Relaxed structures from a DFT study of these cases:
- the reaction O-H* + TiCl4 → O-TiCl3* + HCl at a full inhibitor layer of acetic acid (bound by AcOH + OH* → C2H3O2* + H2O; 3.4 per nm²), less one molecule per cell, on amorphous SiO2 with 4.1 OH per nm²
- TiCl4 adsorbed on a full inhibitor layer of acetic acid (bound by AcOH + OH* → C2H3O2* + H2O; 3.4 per nm²), less one molecule per cell, on amorphous SiO2 with 4.1 OH per nm²
- the reaction [C2H3O2]* + TiCl4 → Cl* + [C2H3O2]TiCl3 at a full inhibitor layer of acetic acid (bound by AcOH + OH* → C2H3O2* + H2O; 3.4 per nm²), less one molecule per cell, on amorphous SiO2 with 4.1 OH per nm²
- the reaction O-H* + TiCl4 → O-TiCl3* + HCl at a full inhibitor layer of acetic acid (bound by AcOH + OH* → C2H3O2* + H2O; 3.4 per nm²) on amorphous SiO2 with 4.1 OH per nm²
- the reaction [C2H3O2]* + TiCl4 → Cl* + [C2H3O2]TiCl3 at a full inhibitor layer of acetic acid (bound by AcOH + OH* → C2H3O2* + H2O; 3.4 per nm²) on amorphous SiO2 with 4.1 OH per nm²
- TiCl4 adsorbed on a full inhibitor layer of acetic acid (bound by AcOH + OH* → C2H3O2* + H2O; 3.4 per nm²) on amorphous SiO2 with 4.1 OH per nm²

They can include metastable forms and reference structures, such as a clean host or a free molecule. Learned potentials proposed many of the starting structures, and made any amorphous part.

A slab (C8ClH19O63Si29), relaxed in r2SCAN+rVV10 with the first 34 atoms held:
120
Lattice="12.0481 0 0 -0.1842 12.0409 0 0 0 30" pbc="T T F"
H 6.495 8.504 6
H 1.397 2.37 6.221
H 5.891 4.253 6.189
H 11.44 11.547 6.235
O 0.269 11.591 6.618
O 0.771 2.226 6.933
O 8.161 3.645 7.092
H 10.633 4.226 7.212
Si 6.606 3.958 7.436
Si 6.571 8.685 7.449
Si 0.771 0.764 7.654
O 7.192 10.182 7.744
H 2.94 4.14 7.884
Si 9.444 3.98 8.027
O 5.941 2.668 8.148
O 7.549 7.546 8.092
O 5.076 8.57 8.086
O 2.237 0.405 8.21
O 6.488 5.182 8.481
O 9.145 0.083 8.704
O 11.695 0.874 8.784
O 9.067 5.368 8.81
O 3.884 10.753 8.875
O 9.703 2.679 8.951
Si 7.654 6.183 8.968
Si 7.948 10.878 9.001
Si 3.326 0.06 9.346
Si 10.2 1.178 9.301
Si 4.285 9.267 9.312
O 8.806 9.659 9.647
O 2.968 8.441 9.835
O 6.863 11.426 10.101
O 5.329 9.28 10.562
O 2.308 11.819 10.685
Si 3.006 4.3 9.328
O 2.999 5.893 9.477
O 4.47 1.165 9.661
Si 5.354 2.52 9.658
O 4.376 3.751 9.987
O 1.797 3.575 10.131
O 7.309 6.462 10.519
Si 2.842 7.026 10.589
O 6.535 2.638 10.774
O 10.342 1.105 10.905
Si 9.203 9.475 11.213
O 1.412 6.788 11.316
O 10.691 10.005 11.474
O 11.743 3.291 11.558
O 4.134 7.041 11.588
O 9.043 3.184 11.747
Si 1.315 3.319 11.66
O 9.01 7.965 11.737
Si 7.112 11.485 11.711
Si 10.46 2.384 11.908
Si 4.973 8.407 11.922
Si 7.603 2.462 11.972
Si 7.668 7.081 11.961
Si 2.005 0.295 12.132
O 7.915 0.88 12.075
O 8.197 10.374 12.089
O 1.966 1.925 12.208
O 0.318 11.824 12.352
O 6.41 7.962 12.522
O 1.759 4.573 12.611
O 5.884 11.26 12.745
Si 1.222 6.104 12.792
Si 11.416 10.609 12.783
O 3.997 9.258 12.887
O 7.97 5.925 13.035
O 2.751 11.623 13.253
O 10.732 1.837 13.397
O 11.758 6.072 13.4
O 0.229 9.369 13.35
O 7.079 2.854 13.461
O 1.964 7.229 13.719
O 10.335 11.257 13.835
Si 3.359 10.292 13.963
H 5.585 4.824 14.097
Si 10.267 0.711 14.44
H 5.098 6.489 14.36
Si 1.15 8.493 14.359
Si 5.91 11.365 14.386
Si 8.545 5.728 14.533
O 9.193 4.257 14.629
O 6.164 0.863 14.809
O 8.74 1.072 14.829
Si 7.363 1.933 14.78
C 5.192 5.515 14.846
O 9.704 6.836 14.845
Si 11.282 6.525 14.9
O 2.269 9.525 14.892
O 7.174 10.456 14.924
O 4.54 10.754 14.951
H 4.217 5.185 15.195
O 0.087 7.826 15.395
H 9.397 3.93 15.536
O 1.556 4.921 15.521
O 7.415 6.017 15.672
H 9.443 9.555 15.711
C 6.137 5.633 15.997
Cl 11.402 0.833 16.117
O 7.178 2.821 16.138
O 11.474 5.355 16.055
C 7.615 10.519 16.22
C 0.626 4.762 16.276
H 8.245 8.514 16.446
C 8.681 9.515 16.489
O 7.159 11.306 17.008
O 9.156 3.254 17.099
C 7.984 2.972 17.219
O 5.858 5.472 17.15
H 1.511 3.311 17.547
C 0.638 3.956 17.528
H 9.113 9.687 17.47
H 11.763 3.386 17.621
H 0.679 4.647 18.373
H 6.856 1.769 18.524
C 7.262 2.783 18.5
H 6.423 3.48 18.527
H 7.932 2.95 19.338

A molecule (C2Cl3H3O2Ti), relaxed in r2SCAN+rVV10:
11
C2Cl3H3O2Ti
C 1.361 -0.656 -0.919
C 0.121 0.048 -1.367
O -0.694 0.389 -0.307
O -0.199 0.318 -2.481
H 1.907 -0.023 -0.218
H 1.981 -0.895 -1.777
H 1.087 -1.567 -0.385
Ti -1.25 0.557 1.364
Cl -1.685 -1.44 2.134
Cl -3.022 1.833 1.445
Cl 0.391 1.435 2.511

A slab (C8Cl4H20O64Si29Ti), relaxed in r2SCAN+rVV10 with the first 34 atoms held:
126
Lattice="12.0481 0 0 -0.1842 12.0409 0 0 0 27.5" pbc="T T F"
H 6.495 8.504 6
H 1.397 2.37 6.221
H 5.891 4.253 6.189
H 11.44 11.547 6.235
O 0.269 11.591 6.618
O 0.771 2.226 6.933
O 8.161 3.645 7.092
H 10.633 4.226 7.212
Si 6.606 3.958 7.436
Si 6.571 8.685 7.449
Si 0.771 0.764 7.654
O 7.192 10.182 7.743
H 2.94 4.14 7.884
Si 9.444 3.98 8.027
O 5.941 2.668 8.148
O 7.549 7.546 8.092
O 5.076 8.57 8.086
O 2.237 0.405 8.21
O 6.488 5.182 8.481
O 9.145 0.083 8.704
O 11.695 0.874 8.784
O 9.067 5.368 8.81
O 3.884 10.753 8.875
O 9.703 2.679 8.951
Si 7.654 6.183 8.968
Si 7.948 10.878 9
Si 3.326 0.06 9.347
Si 10.2 1.178 9.301
Si 4.285 9.267 9.312
O 8.806 9.659 9.647
O 2.968 8.441 9.835
O 6.863 11.426 10.101
O 5.329 9.28 10.562
O 2.308 11.819 10.685
Si 2.999 4.296 9.328
O 2.99 5.891 9.466
O 4.47 1.165 9.662
Si 5.352 2.522 9.659
O 4.371 3.751 9.986
O 1.793 3.572 10.136
O 7.327 6.454 10.523
Si 2.838 7.022 10.579
O 6.529 2.646 10.78
O 10.34 1.103 10.906
Si 9.195 9.487 11.219
O 1.403 6.778 11.299
O 10.677 10.023 11.498
O 11.74 3.277 11.575
O 4.127 7.03 11.579
Si 1.311 3.309 11.664
O 9.014 7.977 11.746
Si 7.107 11.5 11.705
O 9.04 3.182 11.76
Si 10.454 2.369 11.926
Si 4.972 8.391 11.915
Si 7.597 2.468 11.98
Si 7.677 7.085 11.963
Si 2.01 0.287 12.136
O 7.918 0.889 12.064
O 8.175 10.378 12.092
O 1.969 1.918 12.216
O 0.329 11.808 12.361
O 6.408 7.95 12.502
O 1.752 4.567 12.615
O 5.854 11.32 12.724
Si 1.22 6.102 12.777
Si 11.416 10.608 12.809
O 3.997 9.25 12.876
O 8.002 5.939 13.043
O 2.759 11.611 13.257
O 10.722 1.817 13.412
O 11.759 6.061 13.401
O 0.211 9.35 13.371
O 7.059 2.844 13.474
O 1.96 7.231 13.696
O 10.377 11.257 13.888
Si 3.358 10.27 13.958
Si 1.145 8.477 14.365
Si 5.876 11.395 14.357
Si 10.26 0.706 14.484
O 9.256 4.191 14.528
Si 8.584 5.656 14.514
O 8.695 1.025 14.788
Si 7.356 1.925 14.785
O 7.231 10.521 14.795
O 6.142 0.865 14.874
Si 11.318 6.471 14.922
O 9.726 6.743 14.942
O 2.27 9.508 14.893
O 4.549 10.728 14.941
H 9.592 3.855 15.379
O 0.103 7.783 15.414
O 6.773 7.798 15.399
H 9.195 9.134 15.439
O 1.689 5.043 15.548
O 7.336 5.643 15.606
H 4.553 5.859 15.656
C 6.485 6.691 15.778
O 11.06 0.821 15.885
O 11.554 5.233 16.004
C 7.573 10.358 16.054
O 7.231 2.78 16.189
C 0.732 4.674 16.184
C 8.864 9.689 16.309
C 5.198 6.302 16.421
H 10.63 1.4 16.529
H 0.53 2.638 16.647
H 9.598 10.465 16.557
H 4.708 7.183 16.827
O 6.834 10.813 16.931
O 9.331 2.998 16.954
C 8.129 3.037 17.149
C 0.732 3.569 17.184
H 5.347 5.546 17.19
H 8.767 9.041 17.178
H 1.718 3.486 17.634
H -0.043 3.704 17.933
H 7.169 4.464 18.345
C 7.504 3.428 18.441
Cl 5.062 0.242 18.552
H 6.632 2.811 18.65
Cl 8.804 0.121 18.79
Ti 6.669 11.082 19.025
Cl 6.51 8.854 19.052
H 8.234 3.363 19.241
Cl 6.598 11.317 21.221

A slab (C8Cl4H20O64Si29Ti), relaxed in r2SCAN+rVV10 with the first 34 atoms held:
126
Lattice="12.0481 0 0 -0.1842 12.0409 0 0 0 27.5" pbc="T T F"
H 6.495 8.504 6
H 1.397 2.37 6.221
H 5.891 4.253 6.189
H 11.44 11.547 6.235
O 0.269 11.591 6.618
O 0.771 2.226 6.933
O 8.161 3.645 7.092
H 10.633 4.226 7.212
Si 6.606 3.958 7.436
Si 6.571 8.685 7.449
Si 0.771 0.764 7.654
O 7.192 10.182 7.743
H 2.94 4.14 7.884
Si 9.444 3.98 8.027
O 5.941 2.668 8.148
O 7.549 7.546 8.092
O 5.076 8.57 8.086
O 2.237 0.405 8.21
O 6.488 5.182 8.481
O 9.145 0.083 8.704
O 11.695 0.874 8.784
O 9.067 5.368 8.81
O 3.884 10.753 8.875
O 9.703 2.679 8.951
Si 7.654 6.183 8.968
Si 7.948 10.878 9
Si 3.326 0.06 9.347
Si 10.2 1.178 9.301
Si 4.285 9.267 9.312
O 8.806 9.659 9.647
O 2.968 8.441 9.835
O 6.863 11.426 10.101
O 5.329 9.28 10.562
O 2.308 11.819 10.685
Si 3 4.3 9.328
O 3 5.894 9.477
O 4.471 1.165 9.662
Si 5.351 2.523 9.655
O 4.37 3.75 9.987
O 1.792 3.579 10.132
O 7.304 6.468 10.515
Si 2.84 7.026 10.588
O 6.54 2.663 10.756
O 10.337 1.102 10.906
Si 9.207 9.49 11.216
O 1.407 6.785 11.309
O 10.69 10.019 11.493
O 11.74 3.282 11.56
O 4.131 7.042 11.591
Si 1.311 3.315 11.661
O 9.01 7.977 11.736
Si 7.106 11.486 11.713
O 9.047 3.181 11.763
Si 10.462 2.37 11.923
Si 7.67 7.093 11.949
Si 4.97 8.409 11.923
Si 7.598 2.471 11.958
Si 2.009 0.293 12.135
O 7.893 0.891 12.052
O 8.199 10.384 12.094
O 1.972 1.925 12.209
O 0.326 11.82 12.354
O 6.406 7.953 12.527
O 1.75 4.573 12.613
Si 1.213 6.106 12.787
Si 11.417 10.619 12.808
O 5.889 11.249 12.757
O 3.996 9.256 12.891
O 7.993 5.924 13.009
O 2.756 11.619 13.255
O 10.743 1.832 13.409
O 7.038 2.871 13.435
O 11.746 6.072 13.395
O 0.216 9.364 13.367
O 1.954 7.231 13.71
O 10.372 11.274 13.878
H 5.705 4.671 13.974
Si 3.357 10.287 13.971
H 4.941 6.241 14.185
Si 1.143 8.489 14.369
Si 5.898 11.375 14.398
Si 10.247 0.725 14.475
Si 8.55 5.722 14.503
O 9.137 4.236 14.641
O 8.679 1.069 14.722
Si 7.321 1.932 14.743
C 5.202 5.31 14.698
O 6.1 0.888 14.79
Si 11.29 6.504 14.908
O 9.701 6.804 14.878
O 2.265 9.519 14.896
O 7.163 10.498 14.976
O 4.535 10.749 14.959
H 4.287 4.857 15.072
O 0.087 7.803 15.406
H 9.412 3.902 15.519
O 1.592 4.979 15.51
O 7.341 6.038 15.586
C 6.092 5.672 15.83
H 9.528 9.687 15.772
O 11.027 0.833 15.883
O 11.482 5.282 16.012
O 7.189 2.811 16.129
C 0.642 4.688 16.197
C 7.7 10.652 16.228
H 8.291 8.627 16.421
H 10.622 1.434 16.521
C 8.732 9.619 16.516
H 0.664 2.678 16.813
O 9.242 2.913 17.017
O 5.676 5.718 16.98
O 7.36 11.546 16.959
C 8.042 2.785 17.182
C 0.643 3.666 17.282
H 9.131 9.759 17.516
Cl 5.477 8.51 17.578
H 11.812 3.743 17.914
H 1.557 3.766 17.864
H 7.039 1.543 18.519
C 7.363 2.588 18.482
H 6.47 3.21 18.538
Cl 8.237 6.014 18.587
Ti 6.162 6.781 18.816
H 8.04 2.801 19.303
Cl 4.732 5.348 19.707
Cl 6.539 7.962 20.64

A slab (C8H20O64Si29), relaxed in r2SCAN+rVV10 with the first 34 atoms held:
121
Lattice="12.0481 0 0 -0.1842 12.0409 0 0 0 27.5" pbc="T T F"
H 6.495 8.504 6
H 1.397 2.37 6.221
H 5.891 4.253 6.189
H 11.44 11.547 6.235
O 0.269 11.591 6.618
O 0.771 2.226 6.933
O 8.161 3.645 7.092
H 10.633 4.226 7.212
Si 6.606 3.958 7.436
Si 6.571 8.685 7.449
Si 0.771 0.764 7.654
O 7.192 10.182 7.743
H 2.94 4.14 7.884
Si 9.444 3.98 8.027
O 5.941 2.668 8.148
O 7.549 7.546 8.092
O 5.076 8.57 8.086
O 2.237 0.405 8.21
O 6.488 5.182 8.481
O 9.145 0.083 8.704
O 11.695 0.874 8.784
O 9.067 5.368 8.81
O 3.884 10.753 8.875
O 9.703 2.679 8.951
Si 7.654 6.183 8.968
Si 7.948 10.878 9
Si 3.326 0.06 9.347
Si 10.2 1.178 9.301
Si 4.285 9.267 9.312
O 8.806 9.659 9.647
O 2.968 8.441 9.835
O 6.863 11.426 10.101
O 5.329 9.28 10.562
O 2.308 11.819 10.685
Si 3.001 4.298 9.327
O 3.004 5.893 9.465
O 4.47 1.166 9.661
Si 5.352 2.523 9.657
O 4.37 3.749 9.987
O 1.792 3.578 10.134
O 7.317 6.462 10.518
Si 2.845 7.023 10.578
O 6.537 2.663 10.763
O 10.339 1.101 10.906
Si 9.199 9.493 11.219
O 1.406 6.777 11.29
O 10.683 10.023 11.497
O 11.741 3.277 11.569
O 4.131 7.036 11.585
Si 1.312 3.309 11.662
O 9.014 7.98 11.74
Si 7.099 11.497 11.713
O 9.047 3.184 11.756
Si 10.456 2.368 11.924
Si 4.975 8.401 11.923
Si 7.596 2.478 11.967
Si 7.68 7.087 11.953
Si 2.007 0.286 12.136
O 7.897 0.898 12.054
O 8.186 10.387 12.091
O 1.971 1.92 12.213
O 0.322 11.817 12.353
O 6.41 7.943 12.516
O 1.75 4.569 12.615
O 5.867 11.286 12.745
Si 1.214 6.105 12.765
Si 11.411 10.618 12.81
O 3.999 9.249 12.889
O 8.011 5.925 13.016
O 2.745 11.604 13.256
O 10.729 1.827 13.414
O 7.052 2.886 13.448
O 11.748 6.066 13.379
O 0.207 9.361 13.376
O 1.949 7.231 13.692
O 10.373 11.271 13.886
Si 3.363 10.277 13.97
H 5 5.525 14.132
Si 1.141 8.482 14.362
Si 5.891 11.393 14.39
Si 10.229 0.717 14.476
Si 8.551 5.664 14.509
O 9.207 4.186 14.591
O 8.664 1.05 14.738
O 6.1 0.902 14.808
Si 7.325 1.943 14.754
Si 11.3 6.482 14.894
O 9.709 6.746 14.913
O 2.269 9.503 14.895
O 7.202 10.533 14.89
O 4.533 10.756 14.955
C 4.935 5.905 15.157
H 4.083 6.574 15.242
H 9.769 4.002 15.355
O 0.094 7.777 15.405
O 1.652 5.028 15.545
O 7.284 5.746 15.532
C 6.205 6.614 15.482
O 6.341 7.782 15.698
H 4.805 5.032 15.799
H 8.897 8.919 15.757
O 10.987 0.851 15.899
O 11.508 5.215 15.96
O 7.176 2.819 16.143
C 0.684 4.646 16.152
C 7.565 10.537 16.205
H 9.659 10.386 16.389
H 10.498 1.426 16.509
C 8.788 9.728 16.472
H 0.456 2.6 16.571
O 6.956 11.182 17.021
O 9.217 2.805 17.096
C 0.659 3.521 17.127
C 8.026 3.042 17.152
H 8.748 9.348 17.491
H 1.637 3.422 17.593
H 11.919 3.644 17.867
H 6.933 4.612 18.038
C 7.342 3.644 18.332
H 6.504 3.011 18.628
H 8.042 3.765 19.154

A slab (C8H20O64Si29), relaxed in r2SCAN+rVV10 with the first 34 atoms held:
121
Lattice="12.0481 0 0 -0.1842 12.0409 0 0 0 27.5" pbc="T T F"
H 6.495 8.504 6
H 1.397 2.37 6.221
H 5.891 4.253 6.189
H 11.44 11.547 6.235
O 0.269 11.591 6.618
O 0.771 2.226 6.933
O 8.161 3.645 7.092
H 10.633 4.226 7.212
Si 6.606 3.958 7.436
Si 6.571 8.685 7.449
Si 0.771 0.764 7.654
O 7.192 10.182 7.743
H 2.94 4.14 7.884
Si 9.444 3.98 8.027
O 5.941 2.668 8.148
O 7.549 7.546 8.092
O 5.076 8.57 8.086
O 2.237 0.405 8.21
O 6.488 5.182 8.481
O 9.145 0.083 8.704
O 11.695 0.874 8.784
O 9.067 5.368 8.81
O 3.884 10.753 8.875
O 9.703 2.679 8.951
Si 7.654 6.183 8.968
Si 7.948 10.878 9
Si 3.326 0.06 9.347
Si 10.2 1.178 9.301
Si 4.285 9.267 9.312
O 8.806 9.659 9.647
O 2.968 8.441 9.835
O 6.863 11.426 10.101
O 5.329 9.28 10.562
O 2.308 11.819 10.685
Si 3.009 4.297 9.329
O 3.012 5.891 9.48
O 4.472 1.162 9.662
Si 5.357 2.517 9.659
O 4.377 3.745 9.99
O 1.797 3.575 10.129
O 7.316 6.449 10.52
Si 2.846 7.026 10.587
O 6.537 2.63 10.777
O 10.345 1.1 10.903
Si 9.19 9.472 11.217
O 1.413 6.785 11.306
O 10.672 10.01 11.486
O 11.742 3.284 11.565
O 4.128 7.049 11.598
Si 1.313 3.316 11.657
O 9.012 7.959 11.74
Si 7.109 11.49 11.712
O 9.049 3.176 11.751
Si 10.464 2.368 11.921
Si 4.974 8.411 11.926
Si 7.61 2.457 11.973
Si 7.668 7.075 11.959
Si 1.995 0.293 12.127
O 7.931 0.877 12.073
O 8.171 10.358 12.1
O 1.963 1.922 12.209
O 0.309 11.821 12.343
O 6.418 7.968 12.495
O 1.762 4.57 12.607
Si 1.228 6.102 12.782
Si 11.412 10.606 12.788
O 5.875 11.309 12.753
O 4.011 9.276 12.893
O 7.95 5.926 13.047
O 0.24 9.366 13.338
O 2.726 11.619 13.258
O 10.744 1.806 13.399
O 11.763 6.072 13.386
O 7.078 2.847 13.462
O 1.969 7.227 13.709
O 10.368 11.24 13.878
Si 3.357 10.296 13.967
H 5.585 4.801 14.116
H 5.29 6.533 14.224
Si 1.154 8.486 14.35
Si 5.893 11.398 14.392
Si 10.284 0.704 14.479
O 9.281 4.219 14.513
Si 8.569 5.668 14.513
O 8.756 1.098 14.84
Si 7.388 1.951 14.792
C 5.244 5.597 14.781
O 9.704 6.799 14.849
O 6.185 0.881 14.875
Si 11.288 6.509 14.888
O 2.265 9.524 14.895
O 4.51 10.818 14.957
H 4.223 5.415 15.106
O 7.176 10.616 15.051
O 6.371 8.535 15.315
H 9.527 3.87 15.396
O 0.083 7.819 15.383
O 1.582 4.923 15.488
C 7.213 9.354 15.566
O 7.481 5.788 15.717
O 11.12 0.844 15.862
H 9.308 9.316 15.862
H 11.888 0.282 15.972
O 11.492 5.317 16.018
C 6.135 5.723 15.97
O 7.205 2.852 16.154
C 0.629 4.679 16.189
C 8.4 9.169 16.45
H 8.393 8.174 16.883
H 11.91 2.896 17.018
O 9.256 3.229 16.993
O 5.768 5.769 17.11
C 8.062 3.126 17.165
H 8.391 9.935 17.228
C 0.578 3.676 17.287
H 1.565 3.253 17.447
H 0.202 4.145 18.197
H 6.758 4.23 18.373
C 7.365 3.325 18.462
H 6.686 2.496 18.656
H 8.092 3.435 19.261

A slab (C8Cl4H20O64Si29Ti), relaxed in r2SCAN+rVV10 with the first 34 atoms held:
126
Lattice="12.0481 0 0 -0.1842 12.0409 0 0 0 27.5" pbc="T T F"
H 6.495 8.504 6
H 1.397 2.37 6.221
H 5.891 4.253 6.189
H 11.44 11.547 6.235
O 0.269 11.591 6.618
O 0.771 2.226 6.933
O 8.161 3.645 7.092
H 10.633 4.226 7.212
Si 6.606 3.958 7.436
Si 6.571 8.685 7.449
Si 0.771 0.764 7.654
O 7.192 10.182 7.743
H 2.94 4.14 7.884
Si 9.444 3.98 8.027
O 5.941 2.668 8.148
O 7.549 7.546 8.092
O 5.076 8.57 8.086
O 2.237 0.405 8.21
O 6.488 5.182 8.481
O 9.145 0.083 8.704
O 11.695 0.874 8.784
O 9.067 5.368 8.81
O 3.884 10.753 8.875
O 9.703 2.679 8.951
Si 7.654 6.183 8.968
Si 7.948 10.878 9
Si 3.326 0.06 9.347
Si 10.2 1.178 9.301
Si 4.285 9.267 9.312
O 8.806 9.659 9.647
O 2.968 8.441 9.835
O 6.863 11.426 10.101
O 5.329 9.28 10.562
O 2.308 11.819 10.685
Si 3.012 4.299 9.329
O 3.023 5.893 9.479
O 4.474 1.161 9.66
Si 5.359 2.516 9.662
O 4.378 3.743 9.991
O 1.794 3.587 10.125
O 7.308 6.454 10.515
Si 2.85 7.026 10.587
O 6.537 2.631 10.784
O 10.347 1.103 10.905
Si 9.192 9.467 11.215
O 1.412 6.785 11.298
O 10.676 10.005 11.472
O 11.742 3.29 11.564
O 4.128 7.052 11.602
Si 1.314 3.318 11.653
O 9.013 7.953 11.738
Si 7.108 11.483 11.715
O 9.051 3.168 11.765
Si 10.47 2.369 11.924
Si 4.972 8.416 11.93
Si 7.61 2.449 11.981
Si 7.663 7.075 11.953
Si 1.996 0.297 12.127
O 7.932 0.87 12.066
O 8.176 10.354 12.099
O 1.964 1.925 12.194
O 0.304 11.832 12.323
O 6.42 7.974 12.492
O 1.76 4.57 12.607
Si 1.217 6.1 12.769
Si 11.428 10.603 12.766
O 5.886 11.298 12.768
O 4.008 9.279 12.895
O 7.931 5.908 13.024
O 0.271 9.364 13.288
O 2.719 11.612 13.251
O 10.771 1.806 13.406
O 11.743 6.071 13.357
O 7.086 2.826 13.478
O 1.96 7.208 13.713
O 10.375 11.225 13.857
Si 3.348 10.3 13.971
H 5.422 6.457 14.109
H 5.467 4.694 14.174
Si 1.155 8.491 14.328
Si 10.289 0.683 14.446
Si 5.893 11.37 14.411
O 9.329 4.232 14.48
Si 8.557 5.649 14.486
C 5.239 5.595 14.747
O 8.76 1.048 14.806
Si 7.398 1.918 14.798
Si 11.249 6.538 14.841
O 9.667 6.813 14.81
O 6.208 0.846 14.906
O 2.264 9.513 14.894
O 4.496 10.821 14.964
H 4.199 5.581 15.062
O 7.146 10.544 15.079
O 0.056 7.833 15.333
O 6.244 8.493 15.282
H 9.551 3.855 15.359
Cl 3.42 2.475 15.51
H 2.672 3.551 15.489
O 1.519 4.889 15.471
C 7.11 9.271 15.577
O 7.473 5.731 15.693
O 11.141 0.779 15.842
C 6.121 5.685 15.945
H 9.188 9.218 15.987
O 11.484 5.421 16.051
O 7.279 2.822 16.163
C 0.643 4.906 16.317
C 8.248 9.022 16.506
O 9.356 3.204 16.928
H 8.223 7.999 16.867
C 8.163 3.111 17.141
O 5.755 5.709 17.085
H 8.187 9.726 17.337
Cl 11.72 10.106 17.379
Ti 11.263 0.141 17.491
C 0.79 4.426 17.713
H 1.638 3.752 17.797
H 11.917 3.961 18.058
H 0.974 5.305 18.336
Cl 9.271 0.158 18.412
H 6.901 4.248 18.357
C 7.508 3.341 18.45
Cl 0.658 1.205 18.736
H 6.826 2.521 18.676
H 8.255 3.459 19.229

A slab (C8Cl3H19O64Si29Ti), relaxed in r2SCAN+rVV10 with the first 34 atoms held:
124
Lattice="12.0481 0 0 -0.1842 12.0409 0 0 0 27.5" pbc="T T F"
H 6.495 8.504 6
H 1.397 2.37 6.221
H 5.891 4.253 6.189
H 11.44 11.547 6.235
O 0.269 11.591 6.618
O 0.771 2.226 6.933
O 8.161 3.645 7.092
H 10.633 4.226 7.212
Si 6.606 3.958 7.436
Si 6.571 8.685 7.449
Si 0.771 0.764 7.654
O 7.192 10.182 7.743
H 2.94 4.14 7.884
Si 9.444 3.98 8.027
O 5.941 2.668 8.148
O 7.549 7.546 8.092
O 5.076 8.57 8.086
O 2.237 0.405 8.21
O 6.488 5.182 8.481
O 9.145 0.083 8.704
O 11.695 0.874 8.784
O 9.067 5.368 8.81
O 3.884 10.753 8.875
O 9.703 2.679 8.951
Si 7.654 6.183 8.968
Si 7.948 10.878 9
Si 3.326 0.06 9.347
Si 10.2 1.178 9.301
Si 4.285 9.267 9.312
O 8.806 9.659 9.647
O 2.968 8.441 9.835
O 6.863 11.426 10.101
O 5.329 9.28 10.562
O 2.308 11.819 10.685
Si 3.011 4.299 9.329
O 3.019 5.893 9.476
O 4.472 1.162 9.66
Si 5.358 2.516 9.661
O 4.38 3.746 9.989
O 1.799 3.58 10.131
O 7.307 6.452 10.515
Si 2.848 7.025 10.587
O 6.536 2.629 10.783
O 10.349 1.104 10.903
Si 9.19 9.465 11.217
O 1.414 6.777 11.3
O 10.674 10.002 11.481
O 11.746 3.288 11.565
O 4.129 7.051 11.599
O 9.051 3.176 11.746
Si 1.318 3.318 11.661
O 9.007 7.952 11.738
Si 7.111 11.488 11.714
Si 10.468 2.374 11.916
Si 4.972 8.415 11.928
Si 7.615 2.454 11.974
Si 7.659 7.073 11.955
Si 1.995 0.294 12.128
O 7.94 0.874 12.065
O 8.173 10.354 12.099
O 1.968 1.923 12.205
O 0.302 11.83 12.329
O 6.416 7.972 12.494
O 1.767 4.569 12.612
Si 1.227 6.099 12.778
Si 11.424 10.602 12.776
O 5.884 11.314 12.763
O 4.012 9.284 12.892
O 7.923 5.909 13.03
O 0.269 9.371 13.31
O 2.722 11.615 13.255
O 10.747 1.81 13.398
O 11.755 6.069 13.364
O 7.095 2.834 13.472
O 1.969 7.22 13.707
O 10.366 11.229 13.863
Si 3.354 10.298 13.971
H 5.566 4.779 14.154
H 5.287 6.513 14.276
Si 1.159 8.488 14.339
Si 10.278 0.689 14.445
Si 5.893 11.392 14.404
O 9.32 4.237 14.472
Si 8.568 5.664 14.488
O 8.753 1.05 14.824
Si 7.398 1.932 14.797
C 5.245 5.574 14.829
O 9.679 6.827 14.791
O 6.187 0.876 14.892
Si 11.26 6.528 14.851
O 2.273 9.513 14.896
O 4.507 10.82 14.961
O 7.167 10.601 15.07
H 4.23 5.397 15.176
H 9.568 3.869 15.348
O 0.066 7.826 15.346
O 6.346 8.52 15.289
O 1.557 4.975 15.57
C 7.186 9.33 15.571
O 7.502 5.757 15.711
O 11.164 0.813 15.81
H 9.276 9.298 15.934
O 11.455 5.391 16.036
C 6.164 5.685 15.999
O 7.273 2.831 16.165
C 0.633 4.897 16.343
C 8.348 9.128 16.484
Cl 2.198 0.97 16.697
O 9.362 3.179 16.918
H 8.334 8.121 16.891
C 8.174 3.09 17.143
O 5.829 5.711 17.15
Ti 0.156 0.342 17.156
H 8.308 9.869 17.286
Cl -0.115 10.215 17.343
C 0.666 4.307 17.708
H 1.566 3.715 17.845
H 11.812 3.722 17.885
H 6.966 4.225 18.415
H 0.658 5.13 18.428
C 7.536 3.291 18.467
H 6.823 2.491 18.669
Cl 11.476 1.184 19.044
H 8.295 3.352 19.241
